Relaxed structures from a DFT study of these cases:
- cleavage on the (-201) plane of Ga2O3 (C2/m); β-gallia-type structure, axes b < c < a, β = 104°
- the (-201) surface of Ga2O3 (C2/m); β-gallia-type structure, axes b < c < a, β = 104°, a corrugated cut whose sides interlock by 0.03 Å, with Ga outermost on both sides

They can include metastable forms, forms that only their symmetry keeps from distorting, and reference structures, such as a clean host or a free molecule. Many lattices were held, and may come from another functional. Learned potentials proposed many of the starting structures, and made any amorphous part.

A slab (16 Ga and 24 O atoms), relaxed in r2SCAN with the first 12 atoms held:
40
Lattice="3.045 0 0 1.5225 7.3815 0 0 0 30.2" pbc="T T F"
Ga 1.522 5.566 12.749
Ga 3.045 2.849 12.774
O 1.522 2.191 13.794
O 3.045 4.596 13.779
O 1.522 7.049 14
Ga 1.522 0.529 14.576
Ga 3.045 4.453 15.644
O 1.522 5.314 16.22
O 1.522 0.386 16.441
O 3.045 2.791 16.427
Ga 1.522 2.133 17.446
Ga 1.522 6.798 17.472
O 3.045 4.968 6.342
Ga 1.522 4.15 6.886
O 1.522 7.331 7.036
O 1.522 2.381 7.154
Ga 3.045 6.453 7.719
Ga 3.045 1.551 8.032
O 1.522 5.245 8.602
O 1.522 0.551 9.117
O 3.045 2.991 9.377
Ga 1.522 3.883 9.881
Ga 1.522 0.504 10.952
O 3.045 1.337 11.575
O 1.522 3.824 11.743
O 3.045 6.195 11.696
O 3.045 1.157 18.477
O 3.045 6.169 18.524
O 1.522 3.645 18.646
Ga 3.045 4.478 19.269
Ga 3.045 1.099 20.339
O 1.522 1.991 20.843
O 3.045 4.431 21.103
O 1.522 7.119 21.618
Ga 1.522 3.431 22.188
Ga 3.045 5.91 22.501
O 3.045 2.601 23.066
O 1.522 5.033 23.185
Ga 3.045 0.832 23.335
O 1.522 0.014 23.878

A slab (16 Ga and 24 O atoms), relaxed in r2SCAN with the first 10 atoms held:
40
Lattice="3.045 0 0 1.5225 7.3815 0 0 0 31.3" pbc="T T F"
Ga 3.043 4.451 13.842
O 1.521 5.312 14.418
O 1.521 0.384 14.639
O 3.043 2.789 14.624
Ga 1.521 2.132 15.644
Ga 1.521 6.796 15.669
O 3.043 1.162 16.674
O 3.043 6.139 16.689
O 1.521 3.615 16.895
Ga 3.043 4.476 17.471
O 1.52 1.453 7.014
O 3.049 4.106 7.437
Ga 3.043 2.268 7.509
O 1.519 6.634 7.888
Ga 1.529 4.864 8.237
Ga 1.519 0.169 8.688
O 3.039 1.496 9.29
O 1.516 3.911 9.879
O 3.032 6.257 10.077
Ga 3.032 2.834 10.782
Ga 1.506 5.584 11.078
O 1.51 2.143 11.779
O 3.034 4.555 11.994
O 1.507 7.082 12.268
Ga 1.505 0.585 12.763
Ga 3.058 0.961 18.55
O 1.535 1.846 19.045
O 3.052 4.373 19.318
O 1.531 6.785 19.533
Ga 1.536 3.343 20.235
Ga 3.054 6.094 20.53
O 3.055 2.671 21.236
O 1.525 5.016 21.434
O 1.525 0.05 22.022
Ga 3.045 1.378 22.624
Ga 1.513 4.064 23.076
O 1.522 2.294 23.424
Ga 3.044 6.659 23.804
O 3.037 4.822 23.875
O 3.044 0.093 24.299
